Relaxed structures: amorphous SiO2/HfO2 with an oxide layer of 50% Rb and 50% Y

Each slab has the added oxide between SiO2 below and HfO2 above. Learned potentials melted, quenched and relaxed it. DFT then relaxed only its middle, for up to 12 steps.

A slab (Hf24O104Rb4Si24Y4), relaxed in r2SCAN:
160
Lattice="10.5 0 0 0 10.5 0 0 0 29" pbc="T T F"
O 2.804 2.815 5.186
O 8.186 3.61 5.168
O 5.684 2.677 5.334
O 4.209 0.537 5.397
O 9.304 6.249 5.424
O 0.268 4.088 5.507
O 7.726 0.898 5.552
O 0.856 7.983 5.609
Si 4.201 2.12 5.759
Si 7.235 2.443 5.842
Si 9.264 4.665 5.841
O 6.186 9.282 5.83
O 3.549 8.567 5.917
O 8.827 8.846 5.851
Si 1.425 3.113 6.078
Si 9.853 7.605 6.16
Si 4.667 9.713 6.218
Si 7.643 9.903 6.243
O 0.707 1.694 6.472
Si 2.077 8.446 6.593
O 1.689 9.894 7.197
O 4.124 2.274 7.365
O 8.797 4.752 7.396
O 7.365 2.613 7.464
O 1.978 3.761 7.463
Si 0.971 0.713 7.755
O 2.145 7.383 7.825
O 10.065 7.369 7.787
O 4.688 10.034 7.807
O 7.71 10.076 7.854
Si 2.926 2.761 8.332
Si 7.881 3.848 8.382
O 10.11 0.345 8.517
O 6.52 4.822 8.47
O 5.05 7.25 8.698
O 1.993 1.491 8.762
Si 0.854 7.152 8.79
Si 4.798 8.857 9.07
Si 8.65 10.496 9.067
Si 5.954 6.015 9.401
O 3.673 3.32 9.646
O 0.558 5.886 9.714
O 8.025 1.28 9.793
O 8.592 3.998 9.839
O 0.983 8.422 9.797
O 7.227 6.864 9.996
O 6.071 9.245 9.993
O 8.697 9.188 10.021
O 3.544 8.879 10.172
Si 7.374 8.387 10.498
O 5.16 5.242 10.598
O 6.089 2.666 10.928
Si 4.681 3.658 10.94
Si 2.171 8.368 10.887
Si 7.445 1.801 11.221
Si 0.663 6.09 11.346
O 2.218 6.758 11.404
Si 8.915 4.151 11.453
O 10.478 4.646 11.751
O 8.707 2.609 11.915
O 7.323 0.488 12.139
O 7.42 8.395 12.105
O 10.37 7.215 12.206
O 1.65 9.221 12.165
O 3.923 3.513 12.3
O 7.907 5.026 12.353
Rb 1.178 1.873 12.588
Rb 4.819 7.344 12.838
Si 7.971 9.705 12.94
O 9.617 9.602 12.991
Si 0.38 8.544 13.086
Si 7.368 4.813 13.933
Rb 4.951 1.208 14.018
O 6.733 3.366 14.223
O 7.19 9.708 14.303
O 6.432 6.054 14.379
O 1.023 8.15 14.481
Rb 3.598 4.337 15.027
O 8.622 4.916 15.019
O 2.195 1.867 15.054
O 9.158 1.136 15.563
O 9.135 8.461 15.841
Y 8.066 2.877 16.003
Y 7.791 6.839 16.006
Hf 8.014 10.152 16.129
O 6.554 1.145 16.475
O 6.464 8.609 16.59
Y 0.563 8.044 16.652
Hf 1.766 1.43 16.813
O 0.715 10.208 17.232
O 3.568 0.792 17.395
O 1.602 6.294 17.586
O 1.535 3.247 17.742
O 6.706 3.421 17.812
O 9.477 6.495 17.803
O 9.322 3.439 17.856
Hf 5.417 1.649 18.036
O 4.19 3.38 17.987
O 6.832 6.405 17.958
O 4.263 6.548 17.982
O 8.673 10.132 18.137
Hf 0.29 4.852 18.274
Hf 5.616 8.109 18.273
Hf 5.484 4.907 18.577
O 5.597 10.142 18.731
O 1.637 8.578 19.117
Hf 0.083 10.197 19.182
O 1.57 1.147 19.374
Hf 2.702 6.738 19.37
Y 3.29 10.194 19.409
Hf 2.768 3.119 19.497
Hf 8.142 3.214 19.481
Hf 8.301 6.654 19.507
O 6.838 1.644 19.589
O 6.975 8.23 19.737
Hf 7.527 10.246 19.736
O 1.661 4.912 19.76
O 7.007 4.902 19.91
O 4.161 8.209 19.933
O 9.366 1.23 20.031
O 4.184 1.643 19.991
O 4.141 4.891 20.047
O 9.533 4.939 19.981
O 9.517 8.523 20.028
O 2.992 3.158 21.655
O 8.243 3.166 21.658
O 2.998 6.664 21.654
O 8.246 6.662 21.659
O 2.996 10.169 21.658
O 8.247 10.162 21.659
O 0.273 6.662 21.848
O 5.525 10.163 21.849
O 0.271 3.163 21.854
O 5.521 3.161 21.852
O 5.524 6.664 21.855
O 0.273 10.162 21.856
Hf 4.406 1.411 22.142
Hf 9.659 1.412 22.142
Hf 4.41 4.912 22.138
Hf 9.657 4.912 22.142
Hf 4.411 8.414 22.14
Hf 9.659 8.411 22.142
Hf 1.744 3.161 23.241
Hf 6.992 3.161 23.242
Hf 1.745 6.661 23.237
Hf 6.996 6.662 23.245
Hf 1.745 10.162 23.243
Hf 6.994 10.162 23.242
O 3.038 1.414 23.617
O 8.286 1.415 23.613
O 3.039 4.911 23.608
O 8.289 4.914 23.617
O 3.039 8.414 23.609
O 8.289 8.412 23.615
O 0.596 1.413 23.669
O 5.845 1.411 23.668
O 0.598 4.915 23.667
O 5.847 4.912 23.666
O 0.598 8.409 23.668
O 5.848 8.416 23.67

A slab (Hf24O104Rb4Si24Y4), relaxed in r2SCAN:
160
Lattice="10.5 0 0 0 10.5 0 0 0 29" pbc="T T F"
O 7.322 1.73 5.101
O 6.641 9.567 5.18
O 9.236 10.458 5.209
O 0.609 8.67 5.325
O 7.77 4.581 5.418
O 7.495 7.1 5.366
O 1.306 0.767 5.569
O 10.034 6.24 5.632
Si 7.697 0.242 5.653
O 2.22 6.694 5.826
O 4.83 7.526 5.768
Si 6.352 8.117 5.912
Si 0.179 10.134 5.864
O 3.028 2.708 6.039
Si 7.357 3.101 6.007
Si 8.454 5.959 6.008
O 4.219 4.967 6.128
Si 0.727 7.261 6.126
Si 3.73 6.478 6.393
O 5.844 3.1 6.624
Si 1.938 1.7 6.741
Si 4.263 3.494 6.795
O 8.655 2.882 6.936
O 7.672 0.173 7.287
O 0.671 2.4 7.542
O 6.643 8.289 7.495
O 0.143 10.117 7.494
O 8.443 6.073 7.642
O 0.541 7.594 7.726
O 2.887 0.908 7.827
O 3.634 6.554 7.99
Si 9.725 2.888 8.123
Si 7.491 9.409 8.296
O 3.903 3.24 8.387
Si 0.024 8.908 8.575
O 10.012 4.357 8.758
O 8.912 8.752 8.789
Si 3.622 1.741 9.034
Si 9.08 5.668 9.103
O 9.512 1.939 9.423
O 5.108 1.288 9.477
Si 3.781 6.728 9.58
O 6.876 9.985 9.635
O 4.788 7.957 9.868
O 0.832 9.216 9.879
O 7.716 5.776 10.035
O 4.353 5.373 10.237
O 10.112 6.399 10.173
O 2.7 1.437 10.325
O 2.416 7.198 10.35
Si 6.023 0.489 10.521
Si 10.207 2.357 10.865
O 0.927 3.349 11.006
O 6.209 3.543 10.952
Si 1.597 8.405 11.036
Si 7.327 6.521 11.439
O 6.815 8.044 11.426
Si 5.229 8.404 11.366
Si 5.106 4.633 11.481
O 5.094 10.047 11.474
Si 1.972 0.83 11.643
O 0.324 0.969 11.575
O 6.96 1.244 11.598
O 8.901 2.978 11.638
Si 10.192 6.402 11.818
O 2.301 9.679 11.787
Si 7.302 2.811 11.919
O 0.557 7.777 12.107
O 6.131 5.726 12.17
O 8.647 6.548 12.38
O 4.274 7.917 12.54
O 4.082 4.089 12.556
O 0.194 5.281 12.813
Y 1.898 3.794 12.941
O 2.653 1.377 12.992
O 7.227 3.271 13.447
Y 3.909 9.783 13.654
Rb 9.098 0.908 14.263
Y 8.713 4.697 14.438
O 5.855 9.381 14.549
O 0.448 3.163 14.587
O 2.351 5.075 14.746
Rb 4.606 6.185 14.653
Rb 5.21 2.622 14.998
Rb 0.47 8.01 14.998
O 7.433 6.45 15.159
O 2.931 9.199 15.381
Hf 6.83 8.22 15.738
Hf 1.113 4.32 15.97
O 10.039 5.658 16.007
O 8.559 3.134 16.086
O 8.407 9.273 16.234
O 5.462 8.092 17.252
Y 3.651 9.562 17.323
O 2.433 3.714 17.454
O 10.328 0.685 17.633
O 5.097 0.796 17.622
O 5.2 3.843 17.572
O 2.521 0.935 17.664
Hf 9.122 2.476 17.82
O 10.488 4.09 17.841
Hf 9.171 5.749 17.93
O 9.989 7.701 17.906
Hf 9.036 9.643 18.096
Hf 3.809 2.415 18.165
O 7.88 0.977 18.358
O 7.286 6.291 18.42
O 8.087 3.94 18.753
O 2.11 9.177 18.844
O 2.082 6.014 19.003
Hf 6.196 4.38 19.136
Hf 1.198 0.692 19.199
Hf 6.008 7.668 19.179
O 7.412 9.166 19.183
Hf 6.192 0.483 19.259
Hf 1.351 4.154 19.31
Hf 0.995 7.61 19.314
O 5.298 2.414 19.724
O 10.393 2.353 19.689
O 2.507 2.462 19.722
O 10.124 5.861 19.743
O 4.897 9.407 19.684
O 5.048 5.959 19.758
O 10.273 9.542 19.772
O 0.958 0.67 21.391
O 6.207 0.67 21.381
O 0.956 4.168 21.388
O 6.205 4.173 21.381
O 0.958 7.673 21.387
O 6.206 7.669 21.379
O 3.679 0.673 21.573
O 8.932 0.671 21.581
O 3.675 4.171 21.573
O 8.93 4.172 21.581
O 3.68 7.671 21.581
O 8.928 7.674 21.575
Hf 4.795 2.423 21.86
Hf 10.047 2.422 21.872
Hf 4.793 5.92 21.862
Hf 10.043 5.924 21.866
Hf 4.796 9.423 21.86
Hf 10.047 9.421 21.871
Hf 2.214 0.67 22.972
Hf 7.459 0.669 22.967
Hf 2.209 4.169 22.97
Hf 7.456 4.171 22.967
Hf 2.209 7.671 22.971
Hf 7.456 7.67 22.966
O 0.915 2.422 23.348
O 6.163 2.424 23.334
O 0.911 5.925 23.339
O 6.159 5.921 23.338
O 0.917 9.42 23.346
O 6.163 9.422 23.335
O 3.359 2.421 23.39
O 8.604 2.421 23.393
O 3.354 5.917 23.391
O 8.601 5.923 23.39
O 3.36 9.424 23.39
O 8.605 9.419 23.394

A slab (Hf24O104Rb4Si24Y4), relaxed in r2SCAN:
160
Lattice="10.5 0 0 0 10.5 0 0 0 29" pbc="T T F"
O 9.89 1.242 5.018
O 2.17 0.05 5.059
O 4.675 0.869 5.084
O 7.197 1.579 5.261
O 4.207 8.718 5.42
O 5.341 3.475 5.539
Si 0.76 0.581 5.711
Si 3.661 10.243 5.688
Si 5.706 1.906 5.803
O 4.379 6.017 5.798
O 2.787 3.875 5.9
Si 8.631 1.666 6.011
Si 4.265 4.461 6.253
Si 4.683 7.5 6.41
O 0.191 9.733 6.418
O 1.183 1.843 6.636
O 8.65 3.185 6.6
O 0.354 4.46 6.569
O 6.298 7.531 6.672
Si 1.56 3.396 6.848
O 8.454 5.859 6.975
Si 9.352 4.511 7.204
O 8.646 0.603 7.253
O 3.704 10.429 7.314
O 5.608 1.663 7.42
Si 7.62 7.162 7.559
O 8.622 8.437 7.556
Si 9.533 9.768 7.56
O 3.813 7.754 7.766
O 4.452 4.374 7.877
Si 4.726 0.668 8.344
O 2.054 3.38 8.393
O 2.357 5.825 8.704
O 9.582 4.357 8.8
O 10.357 10.122 8.869
O 7.744 6.542 9.143
Si 3.112 7.214 9.13
Si 3.726 4.993 9.162
O 5.58 10.045 9.155
O 3.686 1.422 9.386
Si 2.642 2.64 9.732
Si 9.073 5.694 9.782
O 4.332 6.365 9.889
O 10.276 6.848 9.881
O 8.079 9.724 10.008
O 2.147 8.005 10.186
O 3.632 3.856 10.29
Si 9.575 10.296 10.275
Si 6.555 9.935 10.47
O 9.445 1.242 10.853
O 1.543 2.469 10.865
Si 0.617 7.809 10.87
O 0.021 9.284 11.109
O 6.276 0.85 11.197
O 9.011 4.989 11.204
O 6.26 8.623 11.391
Y 9.983 3.047 11.658
O 6.937 3.371 12.038
Si 6.588 1.805 12.47
Rb 2.837 5.151 12.529
O 6.577 6.199 12.526
O 0.638 7.323 12.456
Rb 2.473 0.429 12.554
Si 6.96 7.792 12.627
O 8.562 7.971 12.715
Si 6.811 4.662 13.075
O 7.865 1.228 13.232
O 5.192 1.832 13.315
Si 10.006 8.085 13.528
O 0.106 2.305 13.621
O 10.447 9.648 13.671
O 5.345 4.361 13.793
O 6.242 8.442 13.941
O 7.992 4.561 14.155
Hf 9.433 0.76 14.382
Si 4.829 2.926 14.505
O 3.218 3.085 14.591
O 9.97 7.45 14.994
Rb 4.682 6.43 15.296
Si 6.557 9.297 15.337
O 8.141 9.75 15.364
Y 1.269 2.845 15.543
O 5.518 10.424 15.675
O 0.419 0.843 15.899
O 8.711 2.066 15.858
O 5.622 2.676 15.854
Hf 8.375 4.066 16.082
O 10.405 4.438 16.113
Rb 1.863 8.715 16.421
O 6.511 8.074 16.473
Y 8.831 8.097 16.849
O 6.746 4.885 16.878
Y 5.697 1.235 17.523
Hf 9.76 1.314 17.541
O 10.062 9.731 17.85
O 1.022 2.697 17.869
O 9.22 6.144 17.888
O 3.919 2.969 17.997
O 9.037 3.31 18.009
O 1.537 6.189 17.982
O 4.265 6.371 17.969
O 7.807 1.078 18.245
O 4.745 9.679 18.178
Hf 0.232 4.689 18.271
Hf 5.38 4.527 18.363
Hf 5.7 7.84 18.471
O 7.602 8.219 18.813
O 6.37 3.017 19.173
O 1.846 0.612 19.334
O 6.473 6.009 19.345
O 1.911 8.479 19.445
Hf 2.689 2.65 19.5
Hf 2.808 6.259 19.519
Hf 8.188 2.618 19.676
Hf 8.361 6.508 19.678
Hf 0.273 9.686 19.691
Hf 3.447 9.86 19.699
O 1.66 4.438 19.768
O 9.73 1.11 19.999
O 4.223 1.186 20.132
O 9.328 4.591 20.092
O 4.15 4.671 20.074
O 4.397 7.988 20.132
O 9.769 8.011 20.202
O 3.024 2.825 21.782
O 8.275 2.819 21.778
O 3.017 6.334 21.786
O 8.269 6.329 21.778
O 3.015 9.832 21.783
O 8.265 9.829 21.776
O 0.302 2.826 21.97
O 5.552 2.827 21.97
O 0.295 6.329 21.977
O 5.544 6.33 21.979
O 0.293 9.83 21.977
O 5.543 9.828 21.978
Hf 4.431 1.079 22.265
Hf 9.681 1.079 22.262
Hf 4.435 4.576 22.266
Hf 9.686 4.574 22.261
Hf 4.428 8.08 22.271
Hf 9.68 8.079 22.263
Hf 1.768 2.827 23.364
Hf 7.019 2.824 23.361
Hf 1.766 6.329 23.367
Hf 7.019 6.327 23.363
Hf 1.764 9.83 23.367
Hf 7.016 9.827 23.363
O 3.059 1.079 23.739
O 8.309 1.074 23.736
O 3.063 4.578 23.735
O 8.314 4.573 23.729
O 3.057 8.084 23.743
O 8.309 8.079 23.733
O 0.617 1.082 23.792
O 5.869 1.08 23.791
O 0.622 4.576 23.79
O 5.874 4.575 23.791
O 0.617 8.079 23.79
O 5.87 8.078 23.793

A slab (Hf24O104Rb4Si24Y4), relaxed in r2SCAN:
160
Lattice="10.5 0 0 0 10.5 0 0 0 29" pbc="T T F"
O 2.688 8.373 5.054
O 5.634 8.903 5.094
O 8.114 7.74 5.151
O 8.917 5.226 5.386
O 0.233 7.231 5.375
O 9.83 2.774 5.598
O 2.514 5.866 5.724
O 7.098 3.295 5.802
Si 9.237 6.753 5.814
Si 4.132 8.754 5.756
O 1.936 1.716 5.874
Si 1.753 7.309 5.901
Si 7.04 8.724 5.898
O 4.945 4.82 6.044
O 4.581 2.198 6.064
Si 8.638 3.799 6.099
O 7.721 10.191 6.117
Si 0.407 1.832 6.426
O 3.812 10.216 6.364
O 10.269 0.332 6.47
Si 5.612 3.394 6.468
Si 3.354 1.25 6.575
Si 3.883 5.871 6.619
O 4.424 7.41 6.644
Si 8.854 0.055 7.229
O 9.16 6.843 7.437
O 6.888 8.104 7.419
O 1.863 7.658 7.521
O 8.757 3.938 7.726
O 0.353 2.418 7.964
O 3.043 1.366 8.143
O 8.46 1.379 8.079
O 5.71 3.415 8.072
O 3.432 5.638 8.174
Si 8.254 7.881 8.291
O 9.001 9.326 8.274
Si 9.342 2.672 8.557
Si 2.546 6.866 8.799
O 1.203 6.283 9.456
Si 5.251 3.122 9.605
Si 3.505 1.54 9.67
O 5.191 1.438 9.763
O 7.985 7.352 9.774
O 3.617 3.167 9.916
O 3.341 7.715 9.899
O 9.314 2.993 10.127
Rb 5.661 9.255 10.081
O 2.779 0.423 10.572
O 6.12 3.951 10.66
O 1.085 4.193 10.959
Si 0.93 5.79 10.95
O 0.683 1.652 11.204
Si 10.459 3.075 11.315
O 4.653 6.019 11.302
O 9.888 6.125 11.306
Si 8.475 6.904 11.298
Si 3.528 7.189 11.496
Si 1.53 0.381 11.671
Si 5.869 5.1 11.85
O 0.538 9.609 11.753
O 7.261 5.995 11.864
O 2.072 6.475 11.908
O 8.692 8.262 12.114
O 4.011 8.381 12.377
O 9.936 3.446 12.762
Si 9.75 9.37 12.836
O 8.839 0.111 13.146
O 2.252 0.578 13.097
O 5.546 4.395 13.232
Rb 7.556 2.398 13.417
Rb 6.226 9.377 13.68
O 2.866 3.09 13.994
O 10.415 8.656 14.148
Si 2.471 1.566 14.355
Y 0.674 3.974 14.482
Rb 2.775 8.341 14.858
O 1.019 1.797 15.112
Y 4.45 4.403 15.146
O 4.981 6.551 15.172
O 7.513 7.565 15.181
O 3.504 0.821 15.333
O 9.97 5.666 15.355
O 9.222 2.932 15.661
O 2.182 4.927 15.85
Y 9.491 7.719 15.783
O 6.948 5.015 15.886
Si 6.409 6.601 15.882
O 5.372 2.434 16.398
Hf 8.77 4.615 16.575
Hf 10.496 1.684 16.892
Hf 3.764 1.483 17.229
O 8.967 0.435 17.345
O 1.726 0.709 17.391
O 6.437 7.026 17.447
O 0.251 3.579 17.594
Y 7.016 1.738 17.734
O 3.758 5.944 17.725
Hf 1.94 4.986 17.811
O 9.134 6.538 17.842
O 3.176 3.291 17.994
O 3.944 10.171 18.078
O 8.184 3.487 18.172
O 1.534 6.888 18.576
O 6.867 10.262 18.782
O 5.226 1.84 19.057
O 0.042 1.39 19.211
O 0.112 9.117 19.23
Hf 6.974 6.735 19.282
Hf 1.739 10.441 19.256
Hf 3.669 6.901 19.402
Hf 8.906 10.313 19.37
Hf 10.188 6.873 19.527
Hf 9.636 3.352 19.555
Hf 4.431 3.663 19.593
O 5.539 5.286 19.611
Hf 5.09 10.092 19.648
O 0.322 4.962 19.672
O 5.404 8.091 19.662
O 8.174 1.649 20.036
O 2.937 5.033 20.034
O 8.252 8.318 19.969
O 2.878 8.794 20.015
O 2.824 1.396 20.057
O 8.27 5.301 20.06
O 4.19 3.339 21.634
O 9.442 3.331 21.637
O 4.197 6.831 21.635
O 9.445 6.834 21.634
O 4.195 10.329 21.637
O 9.445 10.331 21.636
O 1.666 3.332 21.832
O 6.916 3.333 21.831
O 1.672 6.834 21.826
O 6.921 6.834 21.834
O 1.669 10.333 21.832
O 6.919 10.331 21.828
Hf 2.782 1.583 22.121
Hf 8.033 1.583 22.12
Hf 2.784 5.083 22.119
Hf 8.033 5.083 22.12
Hf 2.788 8.584 22.12
Hf 8.037 8.583 22.121
Hf 0.196 3.331 23.22
Hf 5.445 3.333 23.218
Hf 0.203 6.832 23.216
Hf 5.45 6.832 23.22
Hf 0.2 10.33 23.22
Hf 5.453 10.331 23.218
O 1.345 1.581 23.648
O 4.156 1.588 23.589
O 6.596 1.581 23.643
O 9.405 1.583 23.593
O 1.346 5.083 23.642
O 4.153 5.086 23.595
O 6.595 5.081 23.645
O 9.405 5.085 23.591
O 1.352 8.581 23.643
O 4.161 8.582 23.594
O 6.602 8.584 23.646
O 9.411 8.584 23.594

A slab (Hf24O104Rb4Si24Y4), relaxed in r2SCAN:
160
Lattice="10.5 0 0 0 10.5 0 0 0 29" pbc="T T F"
O 8.064 9.692 5.013
O 6.904 7.275 5.254
O 8.141 2.042 5.455
O 1.685 6.778 5.524
O 9.667 7.594 5.529
O 1.143 9.414 5.518
O 4.306 6.373 5.651
Si 8.178 8.204 5.718
O 1.596 1.596 5.832
O 2.412 4.269 5.892
Si 8.206 0.493 6.008
Si 0.683 7.931 6.052
O 10.346 3.455 6.207
Si 2.838 5.842 6.178
Si 5.647 7.048 6.307
Si 0.858 0.258 6.4
O 9.749 0.4 6.522
Si 1.409 3.101 6.465
Si 8.802 3.103 6.531
O 8.108 4.556 6.706
O 5.395 8.51 7.036
O 6.993 0.261 7.103
O 7.948 8.412 7.339
O 6.148 6.028 7.455
O 0.767 7.976 7.682
O 2.857 6.079 7.772
Si 6.639 9.309 7.771
O 8.52 2.298 7.928
O 1.36 10.481 7.923
Si 7.375 5.182 8.023
O 1.627 2.932 8.052
Si 0.899 9.18 8.773
O 6.852 3.969 8.957
O 8.461 5.929 9.03
Si 3.531 5.758 9.222
Si 7.784 2.691 9.333
O 6.374 9.51 9.332
O 3.519 4.159 9.405
O 9.862 9.552 9.389
Si 2.262 3.133 9.498
O 5.021 6.327 9.642
O 2.888 1.785 10.135
O 9.077 2.947 10.214
O 6.811 1.822 10.273
O 1.35 8.702 10.264
O 1.056 3.738 10.375
O 2.596 6.391 10.378
Si 8.68 6.043 10.657
Si 10.227 8.874 10.841
Si 5.981 9.423 10.89
O 9.355 7.474 10.995
Si 5.787 6.467 11.076
O 4.372 9.547 11.057
Si 10.189 3.502 11.195
O 7.18 5.667 11.263
O 6.336 7.946 11.4
O 9.637 5.026 11.523
Si 3.27 1.719 11.714
Si 6.497 1.583 11.877
Si 3.013 6.521 11.922
O 6.71 10.437 11.91
O 4.851 1.775 12.02
O 4.605 6.125 12.15
O 10.166 9.612 12.238
O 2.524 0.325 12.263
O 2.491 2.936 12.388
Si 3.473 9.481 12.409
O 10.285 2.575 12.498
O 2.769 8.016 12.494
O 2.135 5.537 12.826
O 7.305 2.312 13.042
Si 2.319 4.058 13.547
Y 0.466 0.518 13.76
O 4.259 9.705 13.802
Rb 0.078 7.031 14.066
Y 9.341 3.319 14.365
O 3.613 3.977 14.438
O 1.012 3.966 14.515
O 1.434 9.381 14.787
O 2.028 1.416 14.937
Rb 4.438 6.709 15.039
Rb 6.834 10.358 15.187
Rb 6.028 3.526 15.272
Hf 3.095 10.253 15.38
O 9.579 1.493 15.512
O 8.99 4.983 15.647
Y 2.49 3.128 16.234
O 4.21 1.366 16.346
O 3.936 8.869 16.541
O 3.603 4.949 16.809
Hf 9.613 1.444 17.621
Hf 9.316 5.098 17.591
O 8.442 10.285 17.626
O 0.604 3.198 17.727
O 8.452 3.158 17.678
O 8.164 6.801 17.668
O 0.358 6.509 17.863
O 0.581 10.374 17.89
Y 9.624 8.474 18.049
O 5.886 10.222 18.03
O 5.809 3.251 18.07
O 5.353 6.733 18.21
Hf 4.724 1.444 18.271
Hf 4.504 8.653 18.412
Hf 4.452 4.815 18.501
O 3.247 2.844 18.576
O 3.478 0.042 19.011
O 2.732 8.14 19.137
O 8.246 5.018 19.426
O 8.468 1.469 19.541
Hf 7.301 3.212 19.501
Hf 1.544 3.335 19.548
Hf 7.048 6.742 19.472
Hf 1.64 10.1 19.547
Hf 7.278 10.273 19.527
O 2.83 5.144 19.602
Hf 1.468 6.629 19.557
O 8.222 8.48 19.669
O 0.825 1.476 20.014
O 5.897 1.483 20.025
O 0.409 8.455 19.996
O 0.362 4.911 20.056
O 5.843 4.953 20.087
O 5.756 8.524 20.063
O 1.721 3.222 21.684
O 6.977 3.219 21.692
O 1.726 6.718 21.684
O 6.976 6.712 21.689
O 1.721 10.215 21.683
O 6.971 10.221 21.691
O 4.447 3.218 21.877
O 9.697 3.222 21.888
O 4.449 6.718 21.885
O 9.698 6.721 21.88
O 4.445 10.221 21.886
O 9.691 10.218 21.875
Hf 0.307 1.468 22.164
Hf 5.562 1.47 22.175
Hf 0.312 4.972 22.169
Hf 5.563 4.967 22.172
Hf 0.311 8.472 22.165
Hf 5.559 8.469 22.172
Hf 2.973 3.217 23.268
Hf 8.225 3.219 23.278
Hf 2.973 6.717 23.271
Hf 8.227 6.718 23.273
Hf 2.97 10.218 23.27
Hf 8.225 10.217 23.272
O 1.674 1.468 23.636
O 1.676 4.973 23.646
O 6.928 4.968 23.65
O 1.678 8.47 23.64
O 6.93 8.468 23.642
O 4.116 1.473 23.696
O 6.927 1.472 23.651
O 9.369 1.464 23.692
O 4.118 4.964 23.691
O 9.371 4.973 23.697
O 4.119 8.467 23.696
O 9.372 8.471 23.693

A slab (Hf24O104Rb4Si24Y4), relaxed in r2SCAN:
160
Lattice="10.5 0 0 0 10.5 0 0 0 29" pbc="T T F"
O 3.106 8.949 5.017
O 0.48 10.253 5.046
O 5.95 8.423 5.168
O 4.925 0.256 5.497
O 8.492 9.428 5.605
O 8.967 1.576 5.746
Si 4.584 9.181 5.695
Si 1.683 9.349 5.74
O 7.892 6.78 5.843
Si 9.61 0.079 5.924
Si 7.364 8.308 6.012
O 0.907 7.991 6.133
O 6.48 2.259 6.261
O 8.209 4.13 6.436
O 10.202 5.732 6.556
Si 5.309 1.259 6.701
Si 8.014 2.541 6.668
Si 8.597 5.654 6.787
O 3.987 2.076 7.07
O 2.145 10.183 7.052
Si 0.682 6.831 7.212
O 4.511 8.769 7.289
O 10.131 0.107 7.482
O 2.105 6.207 7.583
O 7.072 8.589 7.595
Si 1.116 0.447 8.045
O 5.833 0.377 7.964
O 1.533 2.036 8.03
O 8.243 2.182 8.24
Si 5.747 9.278 8.234
Si 3.064 2.583 8.268
O 3.358 4.165 8.336
O 8.265 6.064 8.337
O 0.012 7.313 8.616
Si 2.675 5.5 8.903
Si 9.182 6.825 9.441
O 1.197 0.081 9.604
O 3.67 1.911 9.632
O 1.332 4.909 9.591
Si 7.754 2.531 9.775
O 5.72 8.878 9.797
O 7.385 4.104 9.978
O 3.518 6.307 10
O 8.206 7.923 10.128
O 6.371 1.766 10.238
O 2.024 8.29 10.321
O 6.122 6.336 10.392
Si 6.668 7.836 10.63
Si 4.852 2.273 10.675
O 4.904 3.914 10.745
O 9.68 5.863 10.663
O 8.903 2.213 10.868
Si 6.239 4.815 10.877
Si 1.233 9.595 10.868
Si 0.599 5.15 10.986
Si 2.698 7.103 11.155
O 10.378 9.243 11.577
O 0.469 3.723 11.686
O 1.594 6.118 11.857
O 4.546 1.634 12.105
O 2.241 10.147 12.136
Si 9.746 2.766 12.176
O 6.536 8.217 12.206
O 3.604 7.741 12.326
O 6.524 4.839 12.483
O 10.318 1.551 12.998
O 8.844 3.84 13.036
Si 2.998 9.019 13.179
Y 5.996 0.479 13.437
O 8.332 6.55 13.353
Si 7.805 4.988 13.475
Si 7.468 7.962 13.553
O 8.282 9.365 13.649
Y 10.454 9.952 13.621
Y 2.858 1.579 13.822
O 4.179 9.861 13.847
O 1.836 8.582 14.168
O 4.82 1.821 14.701
O 2.079 3.353 14.665
Rb 4.447 4.824 14.749
O 7.322 4.736 14.985
O 6.676 7.934 14.952
Rb 0.476 6.32 15.246
O 7.048 0.739 15.285
O 1.206 0.843 15.29
O 10.082 9.089 15.662
Y 7.923 9.46 16.099
O 9.634 3.279 16.216
Hf 1.042 2.885 16.271
Rb 4.218 8.191 16.481
Hf 5.548 1.435 16.585
Hf 7.954 4.244 16.808
Hf 0.715 10.198 16.885
O 3.716 0.626 17.02
O 4.648 3.292 16.972
O 1.678 4.439 17.372
O 6.301 10.066 17.481
O 7.065 2.676 17.675
O 9.177 5.504 17.707
O 1.187 1.509 17.867
O 9.434 10.07 17.924
O 6.322 5.251 17.965
O 2.073 9.317 18.001
Hf 5.304 3.489 18.738
Hf 3.03 1.03 18.797
O 2.742 6.769 18.848
O 5.185 1.42 18.966
Hf 2.353 4.846 19.15
O 5.376 8.073 19.127
O 3.226 2.983 19.245
Rb 9.386 2.269 19.429
Hf 5.848 9.997 19.383
O 8.073 7.534 19.485
Hf 9.43 5.974 19.582
Hf 6.189 6.389 19.623
O 0.227 7.582 19.559
Hf 2.145 8.385 19.749
Hf 9.383 9.158 19.672
O 4.507 5.051 19.967
O 3.784 9.967 20.04
O 0.593 4.824 20.11
O 7.724 4.972 20.193
O 0.695 9.985 20.197
O 7.678 10.166 20.174
O 2.403 1.058 21.794
O 5.904 1.058 21.797
O 9.404 1.059 21.797
O 2.405 6.31 21.803
O 5.904 6.306 21.8
O 9.408 6.31 21.8
O 2.408 3.782 21.992
O 5.906 3.779 21.994
O 9.407 3.783 21.997
O 2.407 9.031 21.995
O 5.907 9.029 21.992
O 9.406 9.031 21.994
Hf 0.657 4.897 22.285
Hf 4.157 4.896 22.283
Hf 7.657 4.894 22.282
Hf 0.656 10.145 22.278
Hf 4.158 10.143 22.277
Hf 7.658 10.145 22.281
Hf 2.407 2.307 23.38
Hf 5.906 2.307 23.383
Hf 9.407 2.307 23.383
Hf 2.406 7.56 23.388
Hf 5.906 7.558 23.384
Hf 9.406 7.559 23.385
O 4.156 1.012 23.748
O 0.656 1.012 23.75
O 7.657 1.011 23.755
O 0.659 3.453 23.807
O 4.156 3.453 23.808
O 7.655 3.453 23.809
O 0.655 6.264 23.759
O 4.158 6.262 23.756
O 7.657 6.263 23.753
O 0.656 8.706 23.807
O 4.158 8.704 23.808
O 7.655 8.704 23.808
